Relaxed structures from a DFT study of one Na atom on free-standing monolayer 1H-WS2 with two neighbouring empty S columns

They can include metastable forms and reference structures, such as a clean host or a free molecule. Learned potentials proposed many of the starting structures, and made any amorphous part.

A slab (NaS50W27, net moment 1 μB), relaxed in r2SCAN+rVV10:
78
Lattice="14.2655 8.2362 0 -14.2655 8.2362 0 0 0 17" pbc="T T F"
S -2.326 4.006 6.318
S 0.755 4.002 6.311
S -5.537 4.105 6.321
S 3.936 4.075 6.323
S -3.96 6.84 6.319
S -0.792 6.844 6.314
S 2.371 6.834 6.318
S -10.45 6.895 6.328
S -7.172 6.866 6.322
S 5.555 6.861 6.324
S 8.778 6.879 6.323
S -12.07 9.5 6.31
S -8.775 9.603 6.324
S -5.554 9.609 6.324
S -2.363 9.63 6.317
S 0.792 9.623 6.316
S 3.952 9.627 6.32
S 7.168 9.613 6.322
S 10.443 9.597 6.309
S -7.13 12.354 6.323
S -3.922 12.385 6.321
S 5.521 12.369 6.322
S -0.732 12.463 6.311
S 2.295 12.458 6.324
S -2.191 15.187 6.271
W -2.172 2.158 7.853
W 0.615 2.17 7.855
W 3.879 2.244 7.879
W -7.145 5.032 7.878
W -3.941 4.992 7.874
W -0.782 4.984 7.866
W 2.355 4.983 7.875
W 5.536 5.018 7.879
W -12.117 7.712 7.873
W -8.785 7.782 7.878
W -5.559 7.767 7.877
W -2.373 7.776 7.873
W 0.79 7.772 7.872
W 3.956 7.779 7.877
W 7.166 7.779 7.877
W 10.416 7.79 7.87
W -7.157 10.518 7.879
W -3.951 10.542 7.876
W 5.552 10.531 7.877
W 8.78 10.514 7.875
W -0.773 10.569 7.873
W 2.354 10.564 7.873
W -5.52 13.28 7.877
W -2.316 13.338 7.873
W 3.906 13.307 7.875
W 0.753 13.494 7.868
W -0.705 15.991 7.852
S 2.178 1.269 9.438
S -2.318 3.999 9.413
S 0.746 3.997 9.424
S -5.536 4.105 9.431
S 3.935 4.079 9.433
S -3.956 6.84 9.43
S -0.792 6.84 9.427
S 2.367 6.836 9.431
S -10.453 6.894 9.424
S -7.172 6.866 9.434
S 5.555 6.863 9.431
S 8.783 6.881 9.427
S -8.774 9.602 9.433
S -5.552 9.609 9.431
S -2.36 9.629 9.43
S 0.791 9.623 9.429
S 3.949 9.629 9.431
S 7.169 9.613 9.431
S 10.459 9.597 9.425
S -7.128 12.355 9.433
S -3.92 12.386 9.43
S 5.518 12.369 9.431
S -0.73 12.464 9.43
S 2.291 12.458 9.419
S -2.177 15.195 9.461
Na -0.764 1.553 10.729

A slab (NaS50W27, net moment 1 μB), relaxed in r2SCAN+rVV10:
78
Lattice="14.2655 8.2362 0 -14.2655 8.2362 0 0 0 17" pbc="T T F"
S 2.191 1.293 6.311
S -2.33 4.019 6.325
S 0.745 4 6.328
S -5.536 4.134 6.316
S 3.928 4.095 6.325
S 7.133 4.144 6.324
S -10.423 6.913 6.311
S -7.162 6.896 6.319
S -3.953 6.869 6.32
S -0.794 6.857 6.323
S 2.359 6.852 6.322
S 5.544 6.881 6.324
S 8.763 6.907 6.321
S 12.055 7.005 6.271
S -8.77 9.631 6.324
S -5.547 9.641 6.325
S 0.786 9.649 6.321
S 3.943 9.647 6.32
S 7.157 9.635 6.318
S 10.426 9.631 6.311
S -2.357 9.661 6.323
S -3.921 12.423 6.323
S 5.53 12.388 6.314
S -0.733 12.506 6.31
S 2.306 12.479 6.318
W 0.619 2.147 7.873
W -2.203 2.164 7.868
W 3.882 2.261 7.88
W -3.941 5.017 7.874
W -0.789 4.99 7.876
W 2.346 4.997 7.879
W 5.529 5.039 7.88
W -7.141 5.058 7.873
W 8.74 5.075 7.877
W -12.08 7.707 7.856
W -8.773 7.808 7.876
W -5.552 7.796 7.877
W -2.37 7.803 7.877
W 0.784 7.793 7.878
W 3.946 7.798 7.878
W 7.153 7.804 7.877
W 10.392 7.822 7.873
W 13.494 7.89 7.852
W -7.153 10.545 7.88
W 8.765 10.542 7.873
W -3.946 10.576 7.878
W -0.772 10.607 7.876
W 2.351 10.588 7.875
W 5.547 10.553 7.874
W 3.924 13.327 7.866
W -2.312 13.386 7.871
W 0.783 13.537 7.853
S 2.187 1.275 9.438
S -2.332 4.015 9.419
S 0.743 3.997 9.425
S -5.537 4.134 9.43
S 3.928 4.096 9.434
S 7.135 4.146 9.434
S -10.432 6.908 9.424
S -7.162 6.892 9.431
S -3.953 6.866 9.432
S -0.795 6.855 9.431
S 2.359 6.853 9.434
S 5.545 6.884 9.431
S 8.766 6.909 9.431
S -8.767 9.628 9.433
S -5.545 9.639 9.431
S 0.786 9.65 9.431
S 7.158 9.638 9.431
S 10.428 9.632 9.431
S -2.357 9.662 9.432
S 3.945 9.65 9.431
S -3.916 12.426 9.428
S 5.527 12.39 9.427
S -0.725 12.521 9.425
S 2.303 12.49 9.413
S 12.069 7.014 9.462
Na 0.96 15.063 10.729

A slab (NaS50W27, net moment 1 μB), relaxed in r2SCAN+rVV10:
78
Lattice="14.2655 8.2362 0 -14.2655 8.2362 0 0 0 17" pbc="T T F"
S -2.188 15.206 5.92
S 2.187 1.267 5.969
S -2.323 3.997 5.973
S 0.746 3.99 5.969
S -5.532 4.106 5.961
S 3.932 4.079 5.976
S 7.141 4.124 5.967
S -3.954 6.843 5.963
S -0.794 6.84 5.964
S 2.362 6.836 5.964
S -10.443 6.891 5.971
S -7.167 6.865 5.963
S 5.554 6.863 5.968
S 8.778 6.884 5.965
S -8.77 9.604 5.976
S -5.547 9.615 5.968
S -2.357 9.638 5.962
S 0.79 9.629 5.961
S 3.95 9.628 5.963
S 7.168 9.614 5.963
S 10.45 9.605 5.958
S -3.917 12.396 5.965
S 5.524 12.367 5.964
S -0.725 12.481 5.957
S 2.297 12.462 5.973
W -2.175 2.146 7.517
W 0.611 2.155 7.524
W 3.879 2.242 7.524
W -7.139 5.029 7.519
W -3.938 4.993 7.518
W -0.786 4.98 7.522
W 2.342 4.987 7.522
W 5.544 5.024 7.524
W 8.75 5.052 7.522
W -12.103 7.699 7.524
W -8.779 7.772 7.522
W -5.554 7.77 7.52
W -2.371 7.782 7.519
W 0.785 7.777 7.519
W 3.952 7.779 7.52
W 7.166 7.783 7.52
W 10.41 7.797 7.517
W -7.144 10.527 7.524
W 5.553 10.53 7.519
W 8.78 10.515 7.517
W -3.945 10.55 7.52
W -0.77 10.582 7.517
W 2.354 10.567 7.518
W 3.915 13.304 7.522
W -2.311 13.351 7.517
W 0.764 13.512 7.517
W -0.732 16.034 7.512
S 2.163 1.253 9.087
S -2.326 3.995 9.064
S 0.743 3.993 9.076
S -5.531 4.105 9.074
S 3.931 4.096 9.07
S 7.146 4.127 9.079
S -3.953 6.842 9.074
S -0.795 6.843 9.075
S 2.36 6.843 9.076
S -10.442 6.887 9.074
S -7.162 6.86 9.076
S 5.556 6.87 9.074
S 8.781 6.888 9.073
S -8.756 9.594 9.07
S -5.54 9.613 9.074
S -2.355 9.638 9.074
S 0.789 9.631 9.074
S 3.949 9.63 9.074
S 7.17 9.616 9.074
S 10.451 9.604 9.075
S -3.912 12.396 9.074
S 5.526 12.365 9.074
S -0.726 12.482 9.076
S 2.295 12.461 9.064
S -2.184 15.209 9.109
Na 3.811 2.202 11.08

A slab (NaS50W27, net moment 1 μB), relaxed in r2SCAN+rVV10:
78
Lattice="14.2655 8.2362 0 -14.2655 8.2362 0 0 0 17" pbc="T T F"
S 1.035 0.655 5.849
S -2.13 15.168 5.861
S 0.731 3.985 6.002
S 3.918 4.035 6.032
S -5.54 4.141 5.984
S -2.352 4.125 5.979
S 2.378 6.799 6.008
S 5.575 6.848 5.982
S -10.452 6.912 6.003
S -7.179 6.905 6.014
S -3.965 6.896 5.99
S -0.785 6.874 5.992
S 8.821 6.898 5.958
S -8.812 9.625 6.037
S -5.543 9.642 5.996
S -2.349 9.643 5.988
S 0.814 9.603 5.992
S 3.974 9.594 5.98
S 7.18 9.614 5.965
S 10.457 9.673 5.971
S -7.111 12.365 5.989
S -3.882 12.401 5.976
S -0.701 12.419 5.969
S 2.347 12.401 5.984
S 5.536 12.363 5.993
W -0.388 15.839 7.344
W -7.137 5.043 7.543
W 5.553 5.021 7.546
W 3.98 7.756 7.544
W 7.201 7.783 7.52
W 10.48 7.834 7.476
W 2.392 10.526 7.547
W 5.572 10.503 7.534
W 8.774 10.534 7.526
W -3.928 10.572 7.545
W -0.754 10.556 7.548
W -5.48 13.305 7.521
W 3.925 13.285 7.549
W -2.253 13.358 7.512
W 0.809 13.367 7.544
W 0.374 2.259 7.566
W 3.904 2.266 7.646
W -2.228 2.367 7.551
W -0.796 5.044 7.561
W 2.36 4.955 7.578
W -3.962 5.063 7.55
W -12.111 7.582 7.57
W -8.798 7.811 7.574
W -5.546 7.814 7.556
W -2.368 7.807 7.553
W 0.802 7.77 7.556
W -7.142 10.538 7.553
S 2.111 1.262 8.988
S 8.86 6.918 9.047
S 12.217 7.056 8.998
S 0.722 4.032 9.145
S -5.537 4.118 9.095
S -2.366 4.117 9.128
S 3.962 4.099 9.148
S 7.177 4.152 9.091
S 2.387 6.825 9.109
S -7.155 6.89 9.1
S -3.959 6.892 9.115
S -0.788 6.883 9.122
S 5.6 6.862 9.09
S -8.75 9.635 9.148
S 0.815 9.614 9.108
S 3.983 9.593 9.101
S 7.192 9.601 9.084
S 10.449 9.625 9.075
S -5.531 9.656 9.108
S -2.351 9.653 9.109
S 5.541 12.336 9.088
S -3.873 12.439 9.079
S -0.723 12.443 9.111
S 2.349 12.389 9.112
S -10.414 6.855 9.153
Na -8.758 5.934 11.151

A slab (NaS50W27, net moment 1 μB), relaxed in r2SCAN+rVV10:
78
Lattice="14.2655 8.2362 0 -14.2655 8.2362 0 0 0 17" pbc="T T F"
S 0.863 0.55 5.92
S -2.34 4.186 5.919
S 3.982 4.157 5.895
S -10.448 6.912 5.948
S -3.952 6.914 5.948
S -0.759 6.89 5.947
S -8.713 9.628 5.92
S -0.686 12.404 5.935
S 2.391 12.381 5.947
S -2.152 15.177 5.936
S 0.761 3.981 5.954
S -5.524 4.146 5.958
S 7.194 4.157 5.956
S 2.405 6.825 5.967
S -7.174 6.907 5.983
S 5.619 6.895 5.953
S 8.85 6.919 5.969
S -2.328 9.644 5.952
S 0.842 9.61 5.956
S 4.01 9.608 5.954
S 7.209 9.638 5.956
S -5.51 9.652 5.952
S 10.48 9.664 5.962
S -3.865 12.405 5.961
S 5.554 12.375 5.963
W 0.231 2.269 7.518
W 4.095 2.417 7.491
W -2.223 2.474 7.515
W -7.125 5.045 7.516
W 2.415 4.956 7.51
W -3.954 5.093 7.515
W -0.77 5.064 7.515
W 5.584 5.062 7.503
W -12.157 7.45 7.528
W -8.811 7.847 7.511
W -5.533 7.83 7.513
W -2.347 7.812 7.514
W 0.825 7.78 7.514
W 4.008 7.774 7.513
W 7.223 7.811 7.513
W 10.489 7.834 7.512
W -7.107 10.544 7.506
W -0.731 10.546 7.516
W 2.423 10.522 7.518
W 5.593 10.531 7.52
W -3.907 10.565 7.515
W 8.802 10.553 7.516
W -5.461 13.312 7.51
W -2.238 13.322 7.514
W 0.854 13.307 7.519
W 3.95 13.294 7.524
W -0.43 15.747 7.515
S -7.16 6.903 9.04
S 0.833 0.546 9.124
S 0.765 3.987 9.076
S -5.519 4.143 9.073
S 3.98 4.141 9.102
S -2.339 4.186 9.11
S 7.189 4.161 9.061
S 2.406 6.821 9.058
S -10.451 6.909 9.106
S -3.949 6.914 9.079
S -0.758 6.89 9.081
S 5.618 6.885 9.068
S 8.85 6.917 9.054
S -2.328 9.644 9.078
S 0.84 9.606 9.076
S 4.009 9.601 9.08
S 7.212 9.632 9.076
S -8.738 9.657 9.088
S -5.515 9.655 9.073
S 10.483 9.662 9.066
S -3.868 12.408 9.065
S -0.691 12.403 9.096
S 2.387 12.374 9.094
S 5.56 12.371 9.078
S -2.155 15.175 9.088
Na -8.737 7.751 11.105

A slab (NaS50W27, net moment 1 μB), relaxed in r2SCAN+rVV10:
78
Lattice="14.2655 8.2362 0 -14.2655 8.2362 0 0 0 17" pbc="T T F"
S 0.86 0.553 6.313
S 0.763 3.975 6.348
S -5.524 4.151 6.343
S -2.336 4.188 6.31
S 3.998 4.168 6.265
S 7.206 4.16 6.318
S 2.407 6.825 6.345
S -10.454 6.91 6.324
S -3.953 6.908 6.332
S -0.758 6.88 6.336
S 5.627 6.904 6.325
S 8.857 6.924 6.341
S -8.699 9.615 6.274
S -5.505 9.643 6.321
S -2.324 9.634 6.33
S 0.845 9.603 6.339
S 4.011 9.611 6.334
S 7.213 9.646 6.335
S 10.485 9.667 6.346
S -3.86 12.399 6.329
S -0.682 12.393 6.313
S 2.393 12.38 6.328
S 5.552 12.381 6.348
S -2.144 15.171 6.311
S -7.177 6.903 6.354
W 4.102 2.4 7.831
W 0.226 2.258 7.907
W -2.223 2.473 7.903
W 2.421 4.959 7.885
W -7.127 5.058 7.9
W -3.955 5.091 7.902
W -0.766 5.061 7.91
W 5.601 5.066 7.866
W -12.138 7.458 7.916
W -8.812 7.842 7.885
W -5.545 7.823 7.89
W -2.349 7.807 7.898
W 0.828 7.775 7.899
W 4.013 7.774 7.891
W 7.229 7.815 7.888
W 10.493 7.831 7.889
W -7.104 10.546 7.864
W -0.731 10.538 7.895
W 2.424 10.521 7.9
W 5.595 10.535 7.899
W -3.907 10.559 7.886
W 8.803 10.557 7.898
W -5.454 13.311 7.878
W -2.237 13.313 7.887
W 0.851 13.301 7.899
W 3.944 13.3 7.908
W -0.426 15.719 7.897
S 7.199 4.156 9.424
S 2.415 6.82 9.438
S -7.177 6.916 9.429
S 5.628 6.884 9.44
S 8.854 6.914 9.427
S -8.736 9.65 9.447
S -5.522 9.655 9.44
S 10.482 9.656 9.449
S -3.868 12.401 9.436
S 0.787 0.516 9.532
S 0.781 3.984 9.469
S -5.526 4.149 9.457
S 4.003 4.134 9.453
S -2.343 4.185 9.499
S -10.433 6.918 9.495
S -3.96 6.916 9.461
S -0.759 6.892 9.469
S -2.334 9.641 9.456
S 0.842 9.604 9.458
S 4.013 9.602 9.46
S 7.214 9.634 9.455
S -0.692 12.394 9.474
S 2.386 12.376 9.477
S 5.559 12.375 9.457
S -2.159 15.16 9.464
Na 2.84 1.87 10.735

A slab (NaS50W27, net moment 1 μB), relaxed in r2SCAN+rVV10:
78
Lattice="14.2655 8.2362 0 -14.2655 8.2362 0 0 0 17" pbc="T T F"
Na -8.771 5.975 5.904
S 1.026 0.666 7.795
S -2.116 15.188 7.831
S 0.722 4.001 7.944
S -5.534 4.137 7.933
S -2.352 4.128 7.929
S 7.155 4.131 7.939
S 5.574 6.841 7.933
S -10.435 6.895 7.913
S -3.957 6.898 7.937
S -0.786 6.879 7.944
S 8.825 6.898 7.913
S 0.811 9.601 7.942
S 3.973 9.582 7.927
S 7.187 9.603 7.914
S -5.539 9.652 7.941
S -2.346 9.65 7.939
S 10.456 9.673 7.923
S 5.549 12.342 7.936
S -3.873 12.412 7.931
S -0.695 12.427 7.922
S 2.352 12.388 7.924
S 3.91 4.028 7.983
S 2.375 6.797 7.96
S -7.166 6.906 7.957
S -8.819 9.627 7.981
W -0.383 15.887 9.312
W 10.48 7.84 9.434
W 0.355 2.277 9.505
W -2.235 2.374 9.505
W -7.134 5.041 9.494
W 2.354 4.952 9.528
W 5.55 5.014 9.496
W -3.963 5.066 9.498
W -0.802 5.05 9.513
W -12.089 7.539 9.478
W -8.798 7.802 9.512
W -5.545 7.817 9.496
W -2.368 7.813 9.502
W 0.802 7.771 9.509
W 3.979 7.752 9.494
W 7.2 7.78 9.471
W -7.145 10.537 9.497
W 2.396 10.521 9.491
W 5.574 10.498 9.478
W 8.772 10.534 9.477
W -3.926 10.577 9.493
W -0.75 10.562 9.499
W -5.479 13.306 9.474
W 3.937 13.274 9.487
W -2.24 13.369 9.467
W 0.833 13.368 9.49
W 3.885 2.25 9.589
S 2.083 1.225 10.904
S -5.542 4.122 11.045
S 7.175 4.145 11.04
S -7.163 6.888 11.043
S 5.598 6.856 11.041
S 8.857 6.917 11.002
S 12.22 7.066 10.958
S 3.988 9.594 11.048
S 7.187 9.602 11.035
S 10.441 9.63 11.032
S 5.546 12.341 11.036
S -3.867 12.443 11.029
S 0.717 4.031 11.096
S -2.373 4.124 11.081
S 3.954 4.082 11.093
S -10.409 6.842 11.077
S 2.387 6.823 11.06
S -3.966 6.899 11.063
S -0.792 6.888 11.075
S -8.761 9.624 11.086
S 0.818 9.617 11.058
S -5.535 9.653 11.053
S -2.351 9.659 11.059
S 2.36 12.387 11.052
S -0.709 12.453 11.063
